Relaxed structures from a DFT study of Co on Si's site in SiGe (F-43m)

They can include metastable forms and reference structures, such as a clean host or a free molecule. Learned potentials proposed many of the starting structures, and made any amorphous part.

A periodic cell (1 Co, 108 Ge and 107 Si atoms, net moment 1 μB), relaxed in HSE06:
216
Lattice="-0.0001 0 -16.6403 16.6402 0 0.0001 0 -16.6402 0" pbc="T T T"
Ge 2.735 -2.735 -16.584
Ge 0.038 -0.038 -16.584
Si 6.925 -15.257 -15.259
Si 12.485 -15.258 -15.255
Si 4.157 -12.488 -15.259
Si 9.706 -12.481 -15.257
Si 15.258 -12.485 -15.255
Si 1.387 -9.707 -15.257
Si 6.932 -9.708 -15.257
Si 12.481 -9.706 -15.257
Si 4.155 -6.928 -15.255
Si 9.708 -6.932 -15.257
Si 15.257 -6.925 -15.259
Si 6.928 -4.155 -15.255
Si 12.488 -4.157 -15.259
Si 9.707 -1.387 -15.257
Si 1.387 -15.249 -15.226
Si 1.386 -4.164 -15.226
Si 4.164 -1.386 -15.227
Si 15.249 -1.387 -15.226
Ge 5.545 -13.868 -13.868
Ge 11.095 -13.867 -13.871
Ge 2.773 -11.096 -13.872
Ge 8.321 -11.093 -13.869
Ge 13.867 -11.095 -13.871
Ge 0 -8.317 -13.872
Ge 5.547 -8.319 -13.871
Ge 11.093 -8.32 -13.869
Ge 8.319 -5.547 -13.871
Ge 13.868 -5.545 -13.868
Ge 11.096 -2.773 -13.872
Ge 8.317 0 -13.872
Ge 2.779 -16.634 -13.847
Ge 13.857 -16.638 -13.849
Ge 16.638 -13.857 -13.849
Ge 2.775 -5.556 -13.85
Ge 5.556 -2.775 -13.85
Ge 16.634 -2.779 -13.847
Si 9.705 -15.253 -12.486
Si 15.252 -15.252 -12.473
Si 4.166 -15.248 -12.468
Si 1.39 -12.473 -12.473
Si 6.933 -12.48 -12.483
Si 12.48 -12.48 -12.483
Si 4.16 -9.708 -12.486
Si 9.707 -9.707 -12.481
Si 15.254 -9.705 -12.486
Si 1.383 -6.941 -12.473
Si 6.934 -6.934 -12.484
Si 12.48 -6.933 -12.483
Si 4.162 -4.162 -12.473
Si 9.708 -4.16 -12.486
Si 15.248 -4.166 -12.468
Si 1.387 -1.387 -12.472
Si 6.941 -1.383 -12.473
Si 12.473 -1.39 -12.473
Ge 5.552 -16.638 -11.088
Ge 11.087 -16.638 -11.093
Ge 2.775 -13.861 -11.088
Ge 8.322 -13.866 -11.097
Ge 13.863 -13.863 -11.091
Ge 5.548 -11.092 -11.097
Ge 11.093 -11.093 -11.094
Ge 16.638 -11.087 -11.093
Ge 2.775 -8.326 -11.094
Ge 8.32 -8.32 -11.094
Ge 13.866 -8.322 -11.097
Ge 5.551 -5.551 -11.091
Ge 16.638 -5.552 -11.088
Ge 11.092 -5.547 -11.097
Ge 2.774 -2.774 -11.089
Ge 8.326 -2.775 -11.094
Ge 13.861 -2.775 -11.088
Ge -0.001 0.001 -11.089
Si 1.387 -15.25 -9.707
Si 6.939 -15.251 -9.705
Si 12.475 -15.251 -9.709
Si 4.162 -12.474 -9.705
Si 9.707 -12.48 -9.707
Si 15.252 -12.474 -9.709
Si 1.387 -9.707 -9.707
Si 6.933 -9.707 -9.707
Si 12.48 -9.707 -9.707
Si 4.162 -6.939 -9.709
Si 9.707 -6.933 -9.707
Si 15.252 -6.939 -9.705
Si 1.387 -4.163 -9.707
Si 6.939 -4.162 -9.709
Si 12.475 -4.162 -9.705
Si 4.163 -1.387 -9.707
Si 9.707 -1.387 -9.707
Si 15.25 -1.387 -9.707
Ge 8.326 -16.638 -8.32
Ge 13.861 -16.638 -8.325
Ge 5.551 -13.863 -8.323
Ge 11.092 -13.866 -8.317
Ge 16.638 -13.861 -8.325
Ge 2.775 -11.087 -8.32
Ge 8.32 -11.093 -8.32
Ge 13.866 -11.092 -8.317
Ge 5.548 -8.322 -8.317
Ge 11.094 -8.32 -8.32
Ge 16.638 -8.326 -8.32
Ge 2.775 -5.552 -8.326
Ge 13.863 -5.551 -8.322
Ge 8.322 -5.547 -8.317
Ge -0.001 -2.774 -8.325
Ge 5.552 -2.775 -8.326
Ge 11.087 -2.775 -8.32
Ge 2.774 0.001 -8.325
Si 4.162 -15.252 -6.941
Si 9.708 -15.253 -6.927
Si 15.248 -15.248 -6.946
Si 1.383 -12.473 -6.941
Si 6.934 -12.48 -6.93
Si 12.48 -12.48 -6.931
Si 4.16 -9.705 -6.927
Si 9.707 -9.707 -6.933
Si 15.254 -9.708 -6.927
Si 1.39 -6.941 -6.941
Si 6.934 -6.933 -6.931
Si 12.48 -6.934 -6.93
Si 4.166 -4.166 -6.946
Si 9.705 -4.16 -6.927
Si 15.252 -4.162 -6.94
Si 1.387 -1.387 -6.942
Si 6.941 -1.39 -6.941
Si 12.473 -1.383 -6.941
Ge 5.556 -16.638 -5.564
Ge 16.634 -16.634 -5.567
Ge 2.775 -13.857 -5.564
Ge 16.638 -5.556 -5.564
Ge 2.78 -2.779 -5.567
Ge 13.858 -2.775 -5.564
Ge 8.319 -13.867 -5.542
Ge 13.868 -13.868 -5.546
Ge 0 -11.096 -5.542
Ge 5.547 -11.095 -5.542
Ge 11.093 -11.093 -5.545
Ge 2.773 -8.317 -5.542
Ge 8.321 -8.32 -5.545
Ge 13.867 -8.318 -5.542
Ge 5.545 -5.545 -5.546
Ge 11.095 -5.547 -5.542
Ge 8.317 -2.773 -5.542
Ge 11.096 0 -5.541
Si 6.928 -15.258 -4.159
Si 12.488 -15.257 -4.154
Si 1.387 -15.249 -4.187
Si 4.156 -12.485 -4.159
Si 9.708 -12.481 -4.157
Si 15.257 -12.488 -4.154
Si 1.387 -9.707 -4.157
Si 6.933 -9.706 -4.157
Si 12.481 -9.708 -4.157
Si 4.157 -6.925 -4.155
Si 9.706 -6.932 -4.157
Si 15.258 -6.928 -4.159
Si 1.387 -4.164 -4.187
Si 6.925 -4.157 -4.154
Si 12.485 -4.155 -4.159
Si 4.164 -1.387 -4.188
Si 9.707 -1.387 -4.157
Si 15.25 -1.386 -4.187
Ge 0.007 -13.882 -2.773
Ge 5.527 -13.886 -2.771
Ge 11.097 -13.87 -2.772
Ge 2.772 -11.096 -2.771
Ge 8.316 -11.097 -2.772
Ge 13.87 -11.097 -2.772
Ge 0.002 -8.317 -2.771
Ge 5.544 -8.317 -2.772
Ge 11.098 -8.316 -2.772
Ge 2.767 -5.531 -2.773
Ge 8.317 -5.544 -2.772
Ge 13.886 -5.527 -2.771
Ge 5.531 -2.766 -2.773
Ge 11.096 -2.771 -2.771
Ge 0.038 -2.735 -2.829
Ge 2.735 -0.038 -2.83
Ge 8.317 -0.002 -2.771
Ge 13.883 -0.007 -2.773
Si 4.119 -15.295 -1.398
Si 9.707 -15.255 -1.387
Si 15.295 -15.295 -1.375
Si 1.387 -12.488 -1.387
Si 6.924 -12.49 -1.387
Si 12.49 -12.49 -1.386
Si 4.159 -9.707 -1.387
Si 9.707 -9.707 -1.387
Si 15.255 -9.707 -1.387
Si 1.387 -6.925 -1.387
Si 6.924 -6.923 -1.386
Si 12.49 -6.923 -1.387
Si 9.707 -4.158 -1.387
Si 4.119 -4.119 -1.376
Si 15.295 -4.119 -1.397
Co 1.387 -1.386 -1.387
Si 6.926 -1.387 -1.387
Si 12.488 -1.387 -1.387
Ge 2.766 -13.883 -0.001
Ge 8.317 -13.87 -0.001
Ge 13.886 -13.886 -0.002
Ge 0.002 -11.096 -0.002
Ge 5.544 -11.097 -0.001
Ge 11.098 -11.097 -0.001
Ge 2.772 -8.317 -0.002
Ge 8.316 -8.316 -0.001
Ge 13.87 -8.317 -0.001
Ge 0.007 -5.531 0
Ge 5.528 -5.527 -0.002
Ge 11.097 -5.544 -0.001
Ge 8.317 -2.771 -0.002
Ge 13.882 -2.766 0
Ge 5.531 -0.007 -0.001
Ge 11.096 -0.002 -0.002

The perfect supercell (108 Ge and 108 Si atoms), relaxed in DD-r2SCAN:
216
Lattice="-0.0001 0 -16.6403 16.6402 0 0.0001 0 -16.6402 0" pbc="T T T"
Si 1.387 -15.254 -15.254
Si 6.933 -15.254 -15.254
Si 12.48 -15.254 -15.254
Si 4.16 -12.48 -15.254
Si 9.707 -12.48 -15.254
Si 15.253 -12.48 -15.254
Si 1.387 -9.707 -15.254
Si 6.933 -9.707 -15.254
Si 12.48 -9.707 -15.254
Si 4.16 -6.933 -15.254
Si 9.707 -6.933 -15.254
Si 15.253 -6.933 -15.254
Si 1.387 -4.16 -15.254
Si 6.933 -4.16 -15.254
Si 12.48 -4.16 -15.254
Si 4.16 -1.387 -15.254
Si 9.707 -1.387 -15.254
Si 15.253 -1.387 -15.254
Ge 0 -13.867 -13.867
Ge 5.547 -13.867 -13.867
Ge 11.093 -13.867 -13.867
Ge 2.773 -11.093 -13.867
Ge 8.32 -11.093 -13.867
Ge 13.867 -11.093 -13.867
Ge 0 -8.32 -13.867
Ge 5.547 -8.32 -13.867
Ge 11.093 -8.32 -13.867
Ge 2.773 -5.547 -13.867
Ge 8.32 -5.547 -13.867
Ge 13.867 -5.547 -13.867
Ge 0 -2.773 -13.867
Ge 5.547 -2.773 -13.867
Ge 11.093 -2.773 -13.867
Ge 2.773 0 -13.867
Ge 8.32 0 -13.867
Ge 13.867 0 -13.867
Si 4.16 -15.254 -12.48
Si 9.707 -15.254 -12.48
Si 15.253 -15.254 -12.48
Si 1.387 -12.48 -12.48
Si 6.933 -12.48 -12.48
Si 12.48 -12.48 -12.48
Si 4.16 -9.707 -12.48
Si 9.707 -9.707 -12.48
Si 15.253 -9.707 -12.48
Si 1.387 -6.933 -12.48
Si 6.933 -6.933 -12.48
Si 12.48 -6.933 -12.48
Si 4.16 -4.16 -12.48
Si 9.707 -4.16 -12.48
Si 15.253 -4.16 -12.48
Si 1.387 -1.387 -12.48
Si 6.933 -1.387 -12.48
Si 12.48 -1.387 -12.48
Ge 2.773 -13.867 -11.094
Ge 8.32 -13.867 -11.093
Ge 13.867 -13.867 -11.093
Ge 0 -11.093 -11.094
Ge 5.547 -11.093 -11.094
Ge 11.093 -11.093 -11.093
Ge 2.773 -8.32 -11.094
Ge 8.32 -8.32 -11.093
Ge 13.867 -8.32 -11.093
Ge 0 -5.547 -11.094
Ge 5.547 -5.547 -11.094
Ge 11.093 -5.547 -11.093
Ge 2.773 -2.773 -11.094
Ge 8.32 -2.773 -11.093
Ge 13.867 -2.773 -11.093
Ge 0 0 -11.094
Ge 5.547 0 -11.094
Ge 11.093 0 -11.093
Si 1.387 -15.254 -9.707
Si 6.933 -15.254 -9.707
Si 12.48 -15.254 -9.707
Si 4.16 -12.48 -9.707
Si 9.707 -12.48 -9.707
Si 15.253 -12.48 -9.707
Si 1.387 -9.707 -9.707
Si 6.933 -9.707 -9.707
Si 12.48 -9.707 -9.707
Si 4.16 -6.933 -9.707
Si 9.707 -6.933 -9.707
Si 15.253 -6.933 -9.707
Si 1.387 -4.16 -9.707
Si 6.933 -4.16 -9.707
Si 12.48 -4.16 -9.707
Si 4.16 -1.387 -9.707
Si 9.707 -1.387 -9.707
Si 15.253 -1.387 -9.707
Ge 0 -13.867 -8.32
Ge 5.547 -13.867 -8.32
Ge 11.093 -13.867 -8.32
Ge 2.773 -11.093 -8.32
Ge 8.32 -11.093 -8.32
Ge 13.867 -11.093 -8.32
Ge 0 -8.32 -8.32
Ge 5.547 -8.32 -8.32
Ge 11.093 -8.32 -8.32
Ge 2.773 -5.547 -8.32
Ge 8.32 -5.547 -8.32
Ge 13.867 -5.547 -8.32
Ge 0 -2.773 -8.32
Ge 5.547 -2.773 -8.32
Ge 11.093 -2.773 -8.32
Ge 2.773 0 -8.32
Ge 8.32 0 -8.32
Ge 13.867 0 -8.32
Si 4.16 -15.254 -6.933
Si 9.707 -15.254 -6.933
Si 15.254 -15.254 -6.933
Si 1.387 -12.48 -6.933
Si 6.933 -12.48 -6.933
Si 12.48 -12.48 -6.933
Si 4.16 -9.707 -6.933
Si 9.707 -9.707 -6.933
Si 15.254 -9.707 -6.933
Si 1.387 -6.933 -6.933
Si 6.933 -6.933 -6.933
Si 12.48 -6.933 -6.933
Si 4.16 -4.16 -6.933
Si 9.707 -4.16 -6.933
Si 15.254 -4.16 -6.933
Si 1.387 -1.387 -6.933
Si 6.933 -1.387 -6.933
Si 12.48 -1.387 -6.933
Ge 2.773 -13.867 -5.547
Ge 8.32 -13.867 -5.547
Ge 13.867 -13.867 -5.547
Ge 0 -11.093 -5.547
Ge 5.547 -11.093 -5.547
Ge 11.093 -11.093 -5.547
Ge 2.773 -8.32 -5.547
Ge 8.32 -8.32 -5.547
Ge 13.867 -8.32 -5.547
Ge 0 -5.547 -5.547
Ge 5.547 -5.547 -5.547
Ge 11.093 -5.547 -5.547
Ge 2.773 -2.773 -5.547
Ge 8.32 -2.773 -5.547
Ge 13.867 -2.773 -5.547
Ge 0 0 -5.547
Ge 5.547 0 -5.547
Ge 11.093 0 -5.547
Si 1.387 -15.254 -4.16
Si 6.933 -15.254 -4.16
Si 12.48 -15.254 -4.16
Si 4.16 -12.48 -4.16
Si 9.707 -12.48 -4.16
Si 15.254 -12.48 -4.16
Si 1.387 -9.707 -4.16
Si 6.933 -9.707 -4.16
Si 12.48 -9.707 -4.16
Si 4.16 -6.933 -4.16
Si 9.707 -6.933 -4.16
Si 15.254 -6.933 -4.16
Si 1.387 -4.16 -4.16
Si 6.933 -4.16 -4.16
Si 12.48 -4.16 -4.16
Si 4.16 -1.387 -4.16
Si 9.707 -1.387 -4.16
Si 15.254 -1.387 -4.16
Ge 0 -13.867 -2.773
Ge 5.547 -13.867 -2.773
Ge 11.093 -13.867 -2.773
Ge 2.773 -11.093 -2.773
Ge 8.32 -11.093 -2.773
Ge 13.867 -11.093 -2.773
Ge 0 -8.32 -2.773
Ge 5.547 -8.32 -2.773
Ge 11.093 -8.32 -2.773
Ge 2.773 -5.547 -2.773
Ge 8.32 -5.547 -2.773
Ge 13.867 -5.547 -2.773
Ge 0 -2.773 -2.773
Ge 5.547 -2.773 -2.773
Ge 11.093 -2.773 -2.773
Ge 2.773 0 -2.773
Ge 8.32 0 -2.773
Ge 13.867 0 -2.773
Si 4.16 -15.254 -1.387
Si 9.707 -15.254 -1.387
Si 15.254 -15.254 -1.387
Si 1.387 -12.48 -1.387
Si 6.933 -12.48 -1.387
Si 12.48 -12.48 -1.387
Si 4.16 -9.707 -1.387
Si 9.707 -9.707 -1.387
Si 15.254 -9.707 -1.387
Si 1.387 -6.933 -1.387
Si 6.933 -6.933 -1.387
Si 12.48 -6.933 -1.387
Si 4.16 -4.16 -1.387
Si 9.707 -4.16 -1.387
Si 15.254 -4.16 -1.387
Si 1.387 -1.387 -1.387
Si 6.933 -1.387 -1.387
Si 12.48 -1.387 -1.387
Ge 2.773 -13.867 0
Ge 8.32 -13.867 0
Ge 13.867 -13.867 0
Ge 0 -11.093 0
Ge 5.547 -11.093 0
Ge 11.093 -11.093 0
Ge 2.773 -8.32 0
Ge 8.32 -8.32 0
Ge 13.867 -8.32 0
Ge 0 -5.547 0
Ge 5.547 -5.547 0
Ge 11.093 -5.547 0
Ge 2.773 -2.773 0
Ge 8.32 -2.773 0
Ge 13.867 -2.773 0
Ge 0 0 0
Ge 5.547 0 0
Ge 11.093 0 0

The perfect supercell (108 Ge and 108 Si atoms), relaxed in r2SCAN:
216
Lattice="-0.0001 0 -16.6403 16.6402 0 0.0001 0 -16.6402 0" pbc="T T T"
Si 1.387 -15.254 -15.254
Si 6.933 -15.254 -15.254
Si 12.48 -15.254 -15.254
Si 4.16 -12.48 -15.254
Si 9.707 -12.48 -15.254
Si 15.253 -12.48 -15.254
Si 1.387 -9.707 -15.254
Si 6.933 -9.707 -15.254
Si 12.48 -9.707 -15.254
Si 4.16 -6.933 -15.254
Si 9.707 -6.933 -15.254
Si 15.253 -6.933 -15.254
Si 1.387 -4.16 -15.254
Si 6.933 -4.16 -15.254
Si 12.48 -4.16 -15.254
Si 4.16 -1.387 -15.254
Si 9.707 -1.387 -15.254
Si 15.253 -1.387 -15.254
Ge 0 -13.867 -13.867
Ge 5.547 -13.867 -13.867
Ge 11.093 -13.867 -13.867
Ge 2.773 -11.093 -13.867
Ge 8.32 -11.093 -13.867
Ge 13.867 -11.093 -13.867
Ge 0 -8.32 -13.867
Ge 5.547 -8.32 -13.867
Ge 11.093 -8.32 -13.867
Ge 2.773 -5.547 -13.867
Ge 8.32 -5.547 -13.867
Ge 13.867 -5.547 -13.867
Ge 0 -2.773 -13.867
Ge 5.547 -2.773 -13.867
Ge 11.093 -2.773 -13.867
Ge 2.773 0 -13.867
Ge 8.32 0 -13.867
Ge 13.867 0 -13.867
Si 4.16 -15.254 -12.48
Si 9.707 -15.254 -12.48
Si 15.253 -15.254 -12.48
Si 1.387 -12.48 -12.48
Si 6.933 -12.48 -12.48
Si 12.48 -12.48 -12.48
Si 4.16 -9.707 -12.48
Si 9.707 -9.707 -12.48
Si 15.253 -9.707 -12.48
Si 1.387 -6.933 -12.48
Si 6.933 -6.933 -12.48
Si 12.48 -6.933 -12.48
Si 4.16 -4.16 -12.48
Si 9.707 -4.16 -12.48
Si 15.253 -4.16 -12.48
Si 1.387 -1.387 -12.48
Si 6.933 -1.387 -12.48
Si 12.48 -1.387 -12.48
Ge 2.773 -13.867 -11.094
Ge 8.32 -13.867 -11.093
Ge 13.867 -13.867 -11.093
Ge 0 -11.093 -11.094
Ge 5.547 -11.093 -11.094
Ge 11.093 -11.093 -11.093
Ge 2.773 -8.32 -11.094
Ge 8.32 -8.32 -11.093
Ge 13.867 -8.32 -11.093
Ge 0 -5.547 -11.094
Ge 5.547 -5.547 -11.094
Ge 11.093 -5.547 -11.093
Ge 2.773 -2.773 -11.094
Ge 8.32 -2.773 -11.093
Ge 13.867 -2.773 -11.093
Ge 0 0 -11.094
Ge 5.547 0 -11.094
Ge 11.093 0 -11.093
Si 1.387 -15.254 -9.707
Si 6.933 -15.254 -9.707
Si 12.48 -15.254 -9.707
Si 4.16 -12.48 -9.707
Si 9.707 -12.48 -9.707
Si 15.253 -12.48 -9.707
Si 1.387 -9.707 -9.707
Si 6.933 -9.707 -9.707
Si 12.48 -9.707 -9.707
Si 4.16 -6.933 -9.707
Si 9.707 -6.933 -9.707
Si 15.253 -6.933 -9.707
Si 1.387 -4.16 -9.707
Si 6.933 -4.16 -9.707
Si 12.48 -4.16 -9.707
Si 4.16 -1.387 -9.707
Si 9.707 -1.387 -9.707
Si 15.253 -1.387 -9.707
Ge 0 -13.867 -8.32
Ge 5.547 -13.867 -8.32
Ge 11.093 -13.867 -8.32
Ge 2.773 -11.093 -8.32
Ge 8.32 -11.093 -8.32
Ge 13.867 -11.093 -8.32
Ge 0 -8.32 -8.32
Ge 5.547 -8.32 -8.32
Ge 11.093 -8.32 -8.32
Ge 2.773 -5.547 -8.32
Ge 8.32 -5.547 -8.32
Ge 13.867 -5.547 -8.32
Ge 0 -2.773 -8.32
Ge 5.547 -2.773 -8.32
Ge 11.093 -2.773 -8.32
Ge 2.773 0 -8.32
Ge 8.32 0 -8.32
Ge 13.867 0 -8.32
Si 4.16 -15.254 -6.933
Si 9.707 -15.254 -6.933
Si 15.254 -15.254 -6.933
Si 1.387 -12.48 -6.933
Si 6.933 -12.48 -6.933
Si 12.48 -12.48 -6.933
Si 4.16 -9.707 -6.933
Si 9.707 -9.707 -6.933
Si 15.254 -9.707 -6.933
Si 1.387 -6.933 -6.933
Si 6.933 -6.933 -6.933
Si 12.48 -6.933 -6.933
Si 4.16 -4.16 -6.933
Si 9.707 -4.16 -6.933
Si 15.254 -4.16 -6.933
Si 1.387 -1.387 -6.933
Si 6.933 -1.387 -6.933
Si 12.48 -1.387 -6.933
Ge 2.773 -13.867 -5.547
Ge 8.32 -13.867 -5.547
Ge 13.867 -13.867 -5.547
Ge 0 -11.093 -5.547
Ge 5.547 -11.093 -5.547
Ge 11.093 -11.093 -5.547
Ge 2.773 -8.32 -5.547
Ge 8.32 -8.32 -5.547
Ge 13.867 -8.32 -5.547
Ge 0 -5.547 -5.547
Ge 5.547 -5.547 -5.547
Ge 11.093 -5.547 -5.547
Ge 2.773 -2.773 -5.547
Ge 8.32 -2.773 -5.547
Ge 13.867 -2.773 -5.547
Ge 0 0 -5.547
Ge 5.547 0 -5.547
Ge 11.093 0 -5.547
Si 1.387 -15.254 -4.16
Si 6.933 -15.254 -4.16
Si 12.48 -15.254 -4.16
Si 4.16 -12.48 -4.16
Si 9.707 -12.48 -4.16
Si 15.254 -12.48 -4.16
Si 1.387 -9.707 -4.16
Si 6.933 -9.707 -4.16
Si 12.48 -9.707 -4.16
Si 4.16 -6.933 -4.16
Si 9.707 -6.933 -4.16
Si 15.254 -6.933 -4.16
Si 1.387 -4.16 -4.16
Si 6.933 -4.16 -4.16
Si 12.48 -4.16 -4.16
Si 4.16 -1.387 -4.16
Si 9.707 -1.387 -4.16
Si 15.254 -1.387 -4.16
Ge 0 -13.867 -2.773
Ge 5.547 -13.867 -2.773
Ge 11.093 -13.867 -2.773
Ge 2.773 -11.093 -2.773
Ge 8.32 -11.093 -2.773
Ge 13.867 -11.093 -2.773
Ge 0 -8.32 -2.773
Ge 5.547 -8.32 -2.773
Ge 11.093 -8.32 -2.773
Ge 2.773 -5.547 -2.773
Ge 8.32 -5.547 -2.773
Ge 13.867 -5.547 -2.773
Ge 0 -2.773 -2.773
Ge 5.547 -2.773 -2.773
Ge 11.093 -2.773 -2.773
Ge 2.773 0 -2.773
Ge 8.32 0 -2.773
Ge 13.867 0 -2.773
Si 4.16 -15.254 -1.387
Si 9.707 -15.254 -1.387
Si 15.254 -15.254 -1.387
Si 1.387 -12.48 -1.387
Si 6.933 -12.48 -1.387
Si 12.48 -12.48 -1.387
Si 4.16 -9.707 -1.387
Si 9.707 -9.707 -1.387
Si 15.254 -9.707 -1.387
Si 1.387 -6.933 -1.387
Si 6.933 -6.933 -1.387
Si 12.48 -6.933 -1.387
Si 4.16 -4.16 -1.387
Si 9.707 -4.16 -1.387
Si 15.254 -4.16 -1.387
Si 1.387 -1.387 -1.387
Si 6.933 -1.387 -1.387
Si 12.48 -1.387 -1.387
Ge 2.773 -13.867 0
Ge 8.32 -13.867 0
Ge 13.867 -13.867 0
Ge 0 -11.093 0
Ge 5.547 -11.093 0
Ge 11.093 -11.093 0
Ge 2.773 -8.32 0
Ge 8.32 -8.32 0
Ge 13.867 -8.32 0
Ge 0 -5.547 0
Ge 5.547 -5.547 0
Ge 11.093 -5.547 0
Ge 2.773 -2.773 0
Ge 8.32 -2.773 0
Ge 13.867 -2.773 0
Ge 0 0 0
Ge 5.547 0 0
Ge 11.093 0 0
